Relaxed surfaces of Rb2As3 (Fddd)

Miller indices refer to the conventional cell with roughly a = 15.6 Å, b = 8.9 Å, c = 20.0 Å. A slab's termination, or an adsorbate's site, needn't be the most stable one. Unless it was free, the lattice is the bulk crystal's, which may come from another functional.

A (101) slab (24 As and 16 Rb atoms), relaxed in r2SCAN:
40
Lattice="8.9056 0 0 0 12.8805 0 0 0 25.9058" pbc="T T F"
As 1.076 5.952 7.891
As 3.376 12.392 7.891
Rb 3.292 3.028 8.231
Rb 1.16 9.468 8.231
Rb 7.912 2.879 8.382
Rb 5.447 9.319 8.382
As 1.31 0.181 8.874
As 5.441 0.204 8.861
As 3.142 6.622 8.874
As 7.918 6.644 8.861
As 5.439 1.705 10.735
As 7.919 8.146 10.735
As 1.292 1.597 10.81
As 3.16 8.038 10.81
Rb 5.561 5.354 11.43
Rb 7.797 11.794 11.43
Rb 1.079 5.257 11.479
Rb 3.373 11.698 11.479
As 3.361 2.415 11.706
As 1.092 8.855 11.706
As 7.814 4.301 14.2
As 5.545 10.742 14.2
Rb 5.532 1.459 14.427
Rb 7.826 7.899 14.427
Rb 1.109 1.362 14.476
Rb 3.344 7.803 14.476
As 5.745 5.119 15.096
As 7.613 11.559 15.096
As 0.987 5.011 15.17
As 3.466 11.451 15.17
As 3.465 0.072 17.044
As 7.595 0.095 17.032
As 0.988 6.513 17.044
As 5.763 6.535 17.032
Rb 3.459 3.838 17.524
Rb 0.994 10.278 17.524
Rb 7.745 3.688 17.674
Rb 5.613 10.128 17.674
As 5.529 0.765 18.015
As 7.829 7.205 18.015

A (111) slab (24 As and 16 Rb atoms), relaxed in r2SCAN:
40
Lattice="9.0822 0 0 2.1831 10.877 0 0 0 30.4188" pbc="T T F"
Rb 2.188 9.12 8.274
As 4.536 6.462 8.446
As 6.607 6.103 9.541
As 2.504 5.918 9.576
Rb 4.663 3.219 9.823
Rb 9.013 3.532 9.95
As 6.978 0.394 10.178
As 9.071 0.151 11.332
As 4.933 0.054 11.369
Rb 9.117 7.963 11.515
Rb 4.624 8.207 11.587
As 6.644 5.359 11.816
As 2.507 5.249 11.885
As 4.611 4.843 12.981
Rb 2.452 1.935 13.433
Rb 7.004 2.12 13.458
As 2.194 10.016 13.512
As 7.138 10.068 13.59
As 9.22 9.644 14.683
Rb 2.451 6.748 15.223
Rb 6.981 6.698 15.196
As 9.294 3.801 15.736
As 2.294 3.377 16.829
As 7.239 3.429 16.907
Rb 0.245 0.449 16.96
Rb 4.797 0.634 16.986
As 4.821 8.602 17.437
As 6.925 8.197 18.534
As 2.788 8.087 18.603
Rb 4.808 5.239 18.832
Rb 9.397 5.482 18.904
As 2.316 2.514 19.05
As 7.26 2.418 19.087
As 9.354 2.175 20.24
Rb 9.502 9.914 20.469
Rb 4.769 10.227 20.595
As 6.928 7.528 20.843
As 2.825 7.343 20.878
As 4.896 6.984 21.973
Rb 7.244 4.326 22.145

A (113) slab (36 As and 24 Rb atoms), relaxed in r2SCAN:
60
Lattice="9.0822 0 0 -2.533 15.4532 0 0 0 31.4246" pbc="T T F"
Rb 2.334 13.684 7.824
As 4.807 1.547 8.431
As 2.748 0.591 9.161
As 6.89 0.696 9.214
Rb 2.522 4.21 9.251
Rb 6.879 4.353 9.491
As 2.415 7.733 9.683
As 0.361 6.804 10.47
As 4.481 6.888 10.527
As 0.221 14.079 10.534
As 4.4 14.13 10.506
Rb 0.207 10.484 10.864
Rb 4.558 10.54 10.885
As 2.326 13.278 11.415
Rb 0.295 1.187 11.734
Rb 4.772 1.324 11.976
As 0.369 4.929 11.971
As 4.496 5.041 12.057
As 2.442 4.092 12.845
Rb 6.984 7.411 13.127
Rb 2.405 7.615 13.325
As 6.952 10.904 13.508
Rb 4.639 13.7 14.206
Rb 0.103 13.807 14.315
As 4.9 10.12 14.463
As -0.05 10.184 14.459
As 7.154 1.781 14.677
As 0.154 0.949 15.501
As 5.102 0.94 15.571
Rb 0.263 4.603 15.718
Rb 4.803 4.578 15.707
As -0.036 8.242 15.854
As 4.912 8.233 15.923
As 6.994 7.4 16.747
As -2.367 14.514 16.962
As 2.583 14.45 16.966
Rb 2.43 10.828 17.11
Rb 6.976 10.935 17.219
As 4.663 13.73 17.916
Rb 2.661 1.567 18.099
Rb 7.164 1.77 18.297
As 2.624 5.089 18.58
As 0.57 4.14 19.368
Rb 0.294 7.857 19.448
As 4.697 4.252 19.454
Rb 4.771 7.995 19.691
As 0.207 11.357 20.009
Rb -2.025 14.094 20.54
Rb 2.326 14.15 20.56
As 0.585 2.294 20.897
As 7.216 10.505 20.919
As 2.312 10.555 20.89
As 4.705 2.377 20.955
As 2.651 1.448 21.742
Rb 7.27 4.828 21.934
Rb 2.544 4.971 22.174
As 7.258 8.485 22.21
As 2.318 8.591 22.264
As 0.259 7.635 22.993
Rb 0.199 10.95 23.601
